Relaxed structures from a DFT study of SiMe3Cl adsorbed on α-cristobalite SiO2(101) with 4.9 single silanols per nm²

They can include metastable forms and reference structures, such as a clean host or a free molecule. Learned potentials proposed many of the starting structures, and made any amorphous part.

A slab (C3ClH25O64Si33), relaxed in r2SCAN+rVV10 with the first 40 atoms held:
126
Lattice="12.8567 0 0 -2.0524 12.6918 0 0 0 29" pbc="T T F"
H 7.08 2.814 5
H 3.353 5.987 5
H -0.375 9.16 5
H 8.755 12.333 5
H 1.73 0.184 5.474
H 10.859 3.357 5.474
H 7.132 6.53 5.474
H 3.405 9.703 5.474
O 5.86 1.102 6.332
O 2.133 4.275 6.332
O 11.262 7.448 6.332
O 7.535 10.621 6.332
Si 6.589 2.542 6.355
Si 2.862 5.715 6.355
Si -0.866 8.888 6.355
Si 8.264 12.061 6.355
Si 2.254 0.294 6.843
O 9.267 0.518 6.773
Si 11.383 3.467 6.843
O 5.539 3.691 6.773
Si 7.656 6.64 6.843
O 1.812 6.864 6.773
Si 3.929 9.813 6.843
O 10.941 10.037 6.773
O 0 2.816 6.898
O 9.129 5.989 6.898
O 5.402 9.162 6.898
O 1.675 12.335 6.898
Si 5.232 0.017 7.345
O 2.383 1.84 7.29
Si 1.505 3.19 7.345
O 11.512 5.013 7.29
Si 10.634 6.363 7.345
O 7.785 8.186 7.29
Si 6.907 9.536 7.345
O 4.058 11.358 7.29
O 7.806 2.577 7.414
O 4.078 5.75 7.414
O 0.351 8.923 7.414
O 9.48 12.096 7.414
Si 9.107 1.721 7.849
Si 1.652 8.069 7.847
O 10.408 2.676 7.864
Si 5.376 4.891 7.852
O 6.679 5.846 7.864
O 2.955 9.022 7.864
Si 10.776 11.236 7.852
O -0.774 12.188 7.865
O 5.277 0.643 8.83
O 1.518 3.827 8.828
O 10.675 6.998 8.825
O 6.911 10.161 8.833
O 8.924 1.153 9.349
O 5.165 4.315 9.346
O 1.469 7.507 9.349
O 10.554 10.654 9.342
O 1.784 11.665 10.247
Si 4.631 0.386 10.281
O 0.149 2.132 10.283
Si 0.894 3.568 10.293
O 9.195 5.36 10.251
Si 10.019 6.754 10.272
O 5.515 8.502 10.323
Si 6.294 9.922 10.301
O 3.609 1.588 10.618
O 9.016 7.971 10.606
O -0.142 4.753 10.655
O 5.273 11.122 10.659
Si 9.441 1.369 10.868
Si 5.689 4.487 10.868
Si 1.97 7.691 10.874
Si 11.094 10.831 10.859
O 7.162 3.851 11.032
O -0.288 10.191 10.993
O 10.901 0.723 11.078
O 3.437 7.058 11.097
O 9.564 2.932 11.259
O 5.824 6.048 11.271
O 2.089 9.245 11.315
Si 1.228 10.616 11.349
O -1.632 12.388 11.256
O 5.791 0.395 11.409
Si 12.445 1.077 11.385
O 2.085 3.602 11.388
Si 8.687 4.282 11.352
O 11.179 6.735 11.396
Si 4.983 7.417 11.405
O 7.49 9.959 11.387
O 8.389 0.613 11.834
Si 3.384 2.716 11.76
O 4.664 3.704 11.846
Si -0.342 5.904 11.783
O 0.927 6.905 11.821
Si 8.794 9.082 11.765
Si 5.091 12.277 11.776
O 10.091 10.041 11.856
O 8.919 4.872 12.849
O 1.347 11.347 12.799
O 12.575 1.702 12.875
O 5.263 7.955 12.915
H 8.723 5.8 13.023
H 0.608 1.882 13.203
O 3.053 1.991 13.179
O 8.529 8.327 13.184
O 4.938 11.539 13.215
H 3.323 1.069 13.264
O -0.473 5.288 13.275
H 4.671 8.606 13.312
H 11.625 4.717 13.432
H 7.6 8.309 13.447
H 1.812 10.86 13.496
H 0.088 8.552 13.556
H 2.562 6.395 13.737
H 5.254 12 13.993
C 0.012 8.452 14.64
C 2.364 6.374 14.808
H -0.743 7.688 14.842
Cl 3.009 9.49 14.888
H 1.67 5.55 14.99
H -0.343 9.401 15.048
H 3.301 6.165 15.329
Si 1.623 7.959 15.415
C 1.526 8.006 17.269
H 0.826 7.245 17.623
H 1.176 8.976 17.626
H 2.498 7.805 17.722

A slab (C3ClH25O64Si33), relaxed in r2SCAN+rVV10 with the first 40 atoms held:
126
Lattice="12.8567 0 0 -2.0524 12.6918 0 0 0 29" pbc="T T F"
H 7.08 2.814 5
H 3.353 5.987 5
H -0.375 9.16 5
H 8.755 12.333 5
H 1.73 0.184 5.474
H 10.859 3.357 5.474
H 7.132 6.53 5.474
H 3.405 9.703 5.474
O 5.86 1.102 6.332
O 2.133 4.275 6.332
O 11.262 7.448 6.332
O 7.535 10.621 6.332
Si 6.589 2.542 6.355
Si 2.862 5.715 6.355
Si -0.866 8.888 6.355
Si 8.264 12.061 6.355
Si 2.254 0.294 6.843
O 9.267 0.518 6.773
Si 11.383 3.467 6.843
O 5.539 3.691 6.773
Si 7.656 6.64 6.843
O 1.812 6.864 6.773
Si 3.929 9.813 6.843
O 10.941 10.037 6.773
O 0 2.816 6.898
O 9.129 5.989 6.898
O 5.402 9.162 6.898
O 1.675 12.335 6.898
Si 5.232 0.017 7.345
O 2.383 1.84 7.29
Si 1.505 3.19 7.345
O 11.512 5.013 7.29
Si 10.634 6.363 7.345
O 7.785 8.186 7.29
Si 6.907 9.536 7.345
O 4.058 11.358 7.29
O 7.806 2.577 7.414
O 4.078 5.75 7.414
O 0.351 8.923 7.414
O 9.48 12.096 7.414
Si 9.108 1.72 7.848
Si 1.65 8.068 7.847
Si 10.778 11.239 7.849
O 10.408 2.677 7.862
Si 5.375 4.89 7.852
O 6.678 5.846 7.864
O 2.954 9.02 7.866
O -0.773 12.19 7.864
O 5.27 0.634 8.836
O 1.551 3.843 8.817
O 10.646 6.997 8.831
O 6.915 10.145 8.84
O 8.941 1.136 9.343
O 5.168 4.299 9.341
O 1.444 7.503 9.345
O 10.559 10.673 9.344
O 0.142 2.126 10.198
Si 4.628 0.375 10.29
Si 0.892 3.559 10.254
O 9.185 5.359 10.265
Si 9.992 6.761 10.287
O 5.477 8.522 10.338
Si 6.288 9.924 10.31
O 1.794 11.649 10.267
O 3.602 1.578 10.626
O -0.159 4.732 10.601
O 5.294 11.152 10.648
O 9.004 7.981 10.652
Si 9.45 1.373 10.862
Si 5.675 4.49 10.868
Si 1.94 7.666 10.873
Si 11.097 10.859 10.858
O -0.295 10.202 11.003
O 10.919 0.751 11.105
O 7.141 3.851 11.062
O 3.408 7.032 11.077
O 9.565 2.942 11.217
O 5.804 6.056 11.238
Si 12.469 1.107 11.348
O 2.059 9.214 11.334
O -1.607 12.419 11.257
O 5.783 0.396 11.423
O 2.05 3.583 11.383
Si 8.667 4.279 11.362
O 11.169 6.728 11.4
Si 4.948 7.412 11.398
O 7.468 9.945 11.414
Si 1.225 10.602 11.367
Si -0.372 5.858 11.745
O 8.406 0.612 11.829
Si 3.366 2.716 11.754
O 4.634 3.715 11.838
O 0.899 6.859 11.813
Si 8.803 9.112 11.803
Si 5.092 12.293 11.784
O 10.075 10.106 11.851
O -0.168 1.821 12.801
O 1.348 11.32 12.82
O 8.764 4.896 12.858
O 5.195 7.921 12.918
H 0.738 1.789 13.141
O 3.005 2.007 13.177
H -0.465 4.191 13.223
O -0.636 5.14 13.182
H 9.634 5.141 13.19
H 3.393 1.14 13.34
O 8.66 8.472 13.281
O 4.869 11.64 13.253
H 4.549 8.493 13.352
H 7.862 7.962 13.454
H 1.836 10.842 13.507
H 0.082 8.506 13.564
H 2.528 6.311 13.681
H 5.655 11.39 13.743
C 0.005 8.345 14.639
C 2.378 6.292 14.76
H -0.731 7.552 14.799
Cl 2.992 9.416 14.89
H 1.712 5.454 14.984
H -0.381 9.259 15.094
H 3.34 6.104 15.239
Si 1.627 7.862 15.397
C 1.544 7.874 17.252
H 0.851 7.102 17.597
H 1.191 8.835 17.628
H 2.521 7.671 17.694

A slab (C3ClH25O64Si33), relaxed in r2SCAN+rVV10 with the first 40 atoms held:
126
Lattice="12.8567 0 0 -2.0524 12.6918 0 0 0 29" pbc="T T F"
H 7.08 2.814 5
H 3.353 5.987 5
H -0.375 9.16 5
H 8.755 12.333 5
H 1.73 0.184 5.474
H 10.859 3.357 5.474
H 7.132 6.53 5.474
H 3.405 9.703 5.474
O 5.86 1.102 6.332
O 2.133 4.275 6.332
O 11.262 7.448 6.332
O 7.535 10.621 6.332
Si 6.589 2.542 6.355
Si 2.862 5.715 6.355
Si -0.866 8.888 6.355
Si 8.264 12.061 6.355
Si 2.254 0.294 6.843
O 9.267 0.518 6.773
Si 11.383 3.467 6.843
O 5.539 3.691 6.773
Si 7.656 6.64 6.843
O 1.812 6.864 6.773
Si 3.929 9.813 6.843
O 10.941 10.037 6.773
O 0 2.816 6.898
O 9.129 5.989 6.898
O 5.402 9.162 6.898
O 1.675 12.335 6.898
Si 5.232 0.017 7.345
O 2.383 1.84 7.29
Si 1.505 3.19 7.345
O 11.512 5.013 7.29
Si 10.634 6.363 7.345
O 7.785 8.186 7.29
Si 6.907 9.536 7.345
O 4.058 11.358 7.29
O 7.806 2.577 7.414
O 4.078 5.75 7.414
O 0.351 8.923 7.414
O 9.48 12.096 7.414
Si 5.375 4.893 7.845
Si 1.652 8.065 7.85
Si 9.104 1.72 7.855
O 10.41 2.671 7.865
O 6.682 5.844 7.865
O 2.953 9.021 7.863
Si 10.778 11.237 7.857
O -0.775 12.191 7.864
O 5.235 0.651 8.83
O 1.531 3.817 8.829
O 10.682 6.984 8.832
O 6.948 10.18 8.821
O 5.151 4.32 9.337
O 1.478 7.477 9.345
O 8.887 1.181 9.363
O 10.576 10.673 9.358
O 9.271 5.282 10.244
O 5.519 8.473 10.205
Si 4.596 0.405 10.291
O 0.107 2.141 10.276
Si 0.894 3.556 10.282
Si 10.039 6.709 10.281
Si 6.288 9.898 10.26
O 1.751 11.686 10.277
O -0.137 4.754 10.625
O 8.998 7.898 10.613
O 5.253 11.083 10.611
O 3.593 1.613 10.664
Si 5.688 4.51 10.848
Si 9.39 1.327 10.896
Si 1.976 7.698 10.87
Si 11.064 10.841 10.897
O 7.155 3.857 10.999
O 10.869 0.714 11.051
O 3.447 7.079 11.111
O -0.318 10.222 11.091
O 5.835 6.069 11.248
O 2.084 9.261 11.239
O -1.689 12.396 11.325
O 5.785 0.4 11.387
Si 12.403 1.092 11.386
O 9.493 2.874 11.379
O 2.062 3.591 11.393
Si 8.676 4.269 11.359
O 11.199 6.731 11.411
Si 4.996 7.446 11.35
O 7.448 9.898 11.387
Si 1.218 10.62 11.382
O 8.37 0.498 11.839
Si 3.393 2.761 11.795
O 4.669 3.75 11.842
Si -0.316 5.892 11.756
O 0.932 6.916 11.828
Si 8.762 9.026 11.752
O 10.03 10.024 11.84
Si 5.034 12.209 11.757
O 8.804 5.086 12.759
O 5.217 8.143 12.81
O -0.213 1.704 12.872
O 1.35 11.24 12.873
H 12.403 2.622 13.045
H 6.123 8.115 13.149
O -0.47 5.073 13.156
H 8.711 7.367 13.239
O 8.414 8.284 13.162
H 2.238 11.424 13.201
O 4.707 11.485 13.177
O 3.241 2.15 13.287
H 6.926 2.393 13.29
H 4.96 10.558 13.261
H 2.437 1.65 13.465
H 8.831 4.622 13.611
H 6.296 5.397 13.873
H -0.46 5.559 13.983
H 5.517 1.777 14.142
C 6.549 2.109 14.274
H 7.143 1.268 14.638
H 4.759 4.888 14.566
C 5.812 5.072 14.795
Si 6.599 3.528 15.458
H 5.87 5.889 15.518
Cl 8.653 3.99 15.723
H 4.895 2.829 17.072
C 5.958 3.074 17.139
H 6.481 2.204 17.539
H 6.072 3.898 17.846

A slab (C3ClH25O64Si33), relaxed in r2SCAN+rVV10 with the first 40 atoms held:
126
Lattice="12.8567 0 0 -2.0524 12.6918 0 0 0 29" pbc="T T F"
H 7.08 2.814 5
H 3.353 5.987 5
H -0.375 9.16 5
H 8.755 12.333 5
H 1.73 0.184 5.474
H 10.859 3.357 5.474
H 7.132 6.53 5.474
H 3.405 9.703 5.474
O 5.86 1.102 6.332
O 2.133 4.275 6.332
O 11.262 7.448 6.332
O 7.535 10.621 6.332
Si 6.589 2.542 6.355
Si 2.862 5.715 6.355
Si -0.866 8.888 6.355
Si 8.264 12.061 6.355
Si 2.254 0.294 6.843
O 9.267 0.518 6.773
Si 11.383 3.467 6.843
O 5.539 3.691 6.773
Si 7.656 6.64 6.843
O 1.812 6.864 6.773
Si 3.929 9.813 6.843
O 10.941 10.037 6.773
O 0 2.816 6.898
O 9.129 5.989 6.898
O 5.402 9.162 6.898
O 1.675 12.335 6.898
Si 5.232 0.017 7.345
O 2.383 1.84 7.29
Si 1.505 3.19 7.345
O 11.512 5.013 7.29
Si 10.634 6.363 7.345
O 7.785 8.186 7.29
Si 6.907 9.536 7.345
O 4.058 11.358 7.29
O 7.806 2.577 7.414
O 4.078 5.75 7.414
O 0.351 8.923 7.414
O 9.48 12.096 7.414
Si 9.105 1.719 7.854
O 10.408 2.674 7.864
Si 5.377 4.893 7.85
O 6.68 5.848 7.865
Si 1.646 8.064 7.851
O 2.954 9.014 7.865
Si 10.782 11.239 7.852
O -0.774 12.195 7.862
O 5.262 0.654 8.825
O 1.538 3.83 8.824
O 10.654 7.006 8.822
O 6.927 10.146 8.84
O 5.183 4.318 9.349
O 1.408 7.493 9.342
O 8.911 1.159 9.358
O 10.603 10.673 9.353
O 0.075 2.154 10.215
O 9.199 5.34 10.231
O 1.793 11.643 10.234
Si 4.601 0.384 10.267
Si 0.861 3.569 10.259
Si 9.988 6.758 10.266
O 5.447 8.532 10.302
Si 6.281 9.922 10.3
O 3.56 1.574 10.605
O -0.16 4.77 10.597
O 8.974 7.961 10.615
O 5.283 11.152 10.62
Si 9.393 1.365 10.892
Si 5.653 4.52 10.884
Si 1.913 7.664 10.869
Si 11.08 10.881 10.889
O 3.382 7.018 11.023
O 10.865 0.752 11.121
O 7.129 3.922 11.128
O -0.302 10.274 11.129
O 9.508 2.93 11.281
O 5.753 6.079 11.292
O 2.055 9.221 11.28
O -1.66 12.447 11.273
O 5.757 0.427 11.397
Si 12.41 1.129 11.364
O 2.016 3.568 11.394
Si 8.674 4.309 11.37
O 11.153 6.76 11.386
Si 4.899 7.449 11.372
O 7.442 9.925 11.423
Si 1.25 10.617 11.376
Si 3.339 2.706 11.741
Si -0.395 5.886 11.75
O 8.349 0.585 11.848
O 4.605 3.712 11.82
O 0.883 6.875 11.838
Si 8.778 9.077 11.783
O 10.026 10.106 11.828
Si 5.034 12.27 11.764
O -0.239 1.843 12.817
O 8.868 5.012 12.831
O 5.047 8.139 12.837
O 1.482 11.319 12.831
H 0.644 1.762 13.201
O 3.037 1.997 13.177
H 9.76 4.981 13.205
O -0.745 5.153 13.159
O 8.595 8.371 13.225
H 2.382 11.263 13.181
O 4.684 11.555 13.185
H 3.348 1.091 13.294
H -0.428 4.25 13.283
H 8.677 7.414 13.272
H 5.138 10.731 13.391
H 6.065 2.29 13.532
H 5.254 7.556 13.575
H 7.722 2.762 13.919
H 4.875 5.249 14.019
H 6.6 5.69 14.064
C 6.768 2.457 14.351
C 5.747 5.371 14.668
H 6.923 1.509 14.871
H 5.531 6.134 15.42
Si 6.128 3.751 15.519
H 3.833 2.923 15.764
C 4.644 3.151 16.461
Cl 7.649 4.152 16.881
H 4.876 2.245 17.023
H 4.287 3.904 17.166

A slab (H16O64Si32), relaxed in r2SCAN+rVV10 with the first 40 atoms held:
112
Lattice="12.8567 0 0 -2.0524 12.6918 0 0 0 25" pbc="T T F"
H 7.08 2.814 5
H 3.353 5.987 5
H -0.375 9.16 5
H 8.755 12.333 5
H 1.73 0.184 5.474
H 10.859 3.357 5.474
H 7.132 6.53 5.474
H 3.405 9.703 5.474
O 5.86 1.102 6.332
O 2.133 4.275 6.332
O 11.262 7.448 6.332
O 7.535 10.621 6.332
Si 6.589 2.542 6.355
Si 2.862 5.715 6.355
Si -0.866 8.888 6.355
Si 8.264 12.061 6.355
Si 2.254 0.294 6.843
O 9.267 0.518 6.773
Si 11.383 3.467 6.843
O 5.539 3.691 6.773
Si 7.656 6.64 6.843
O 1.812 6.864 6.773
Si 3.929 9.813 6.843
O 10.941 10.037 6.773
O 0 2.816 6.898
O 9.129 5.989 6.898
O 5.402 9.162 6.898
O 1.675 12.335 6.898
Si 5.232 0.017 7.345
O 2.383 1.84 7.29
Si 1.505 3.19 7.345
O 11.512 5.013 7.29
Si 10.634 6.363 7.345
O 7.785 8.186 7.29
Si 6.907 9.536 7.345
O 4.058 11.358 7.29
O 7.806 2.577 7.414
O 4.078 5.75 7.414
O 0.351 8.923 7.414
O 9.48 12.096 7.414
Si 10.775 11.236 7.849
Si 9.106 1.72 7.851
O 10.408 2.675 7.865
Si 5.376 4.893 7.855
O 6.681 5.846 7.864
Si 1.65 8.067 7.851
O 2.954 9.021 7.864
O -0.773 12.187 7.866
O 5.278 0.629 8.838
O 1.516 3.822 8.831
O 10.675 6.997 8.824
O 6.939 10.177 8.823
O 8.915 1.149 9.349
O 10.542 10.648 9.335
O 5.171 4.342 9.36
O 1.454 7.512 9.354
O 5.525 8.485 10.25
Si 4.64 0.382 10.296
O 0.152 2.131 10.296
Si 0.896 3.569 10.299
O 9.224 5.338 10.256
Si 10.031 6.743 10.275
Si 6.302 9.906 10.271
O 1.786 11.667 10.284
O 3.631 1.591 10.632
O 9.011 7.949 10.608
O 5.264 11.092 10.625
O -0.133 4.757 10.666
Si 9.436 1.347 10.87
Si 5.689 4.509 10.887
Si 1.963 7.684 10.881
Si 11.078 10.821 10.85
O 7.164 3.879 11.047
O -0.307 10.165 10.979
O 10.901 0.707 11.062
O 3.443 7.067 11.056
O -1.634 12.377 11.249
O 9.544 2.904 11.277
O 5.812 6.065 11.323
O 2.076 9.241 11.325
Si 1.202 10.6 11.346
O 5.803 0.371 11.424
Si 12.441 1.067 11.384
O 2.091 3.596 11.388
Si 8.699 4.274 11.364
O 11.192 6.743 11.394
Si 4.979 7.445 11.372
O 7.471 9.929 11.385
O 8.397 0.56 11.831
Si 3.393 2.722 11.77
Si -0.336 5.905 11.802
O 0.94 6.897 11.842
Si 8.786 9.063 11.763
O 10.073 10.038 11.848
Si 5.097 12.231 11.76
O 4.67 3.712 11.855
O 5.238 8.086 12.85
O 1.308 11.351 12.794
O 12.549 1.672 12.882
O 8.949 4.866 12.857
H 8.749 5.792 13.038
H 4.939 8.99 13.012
H 0.563 1.923 13.21
O 3.069 1.999 13.19
O 8.533 8.318 13.188
O 4.961 11.416 13.167
H 3.341 1.078 13.272
O -0.489 5.286 13.284
H 11.554 4.808 13.473
H 7.605 8.28 13.451
H 1.103 10.835 13.577
H 5.153 11.885 13.981
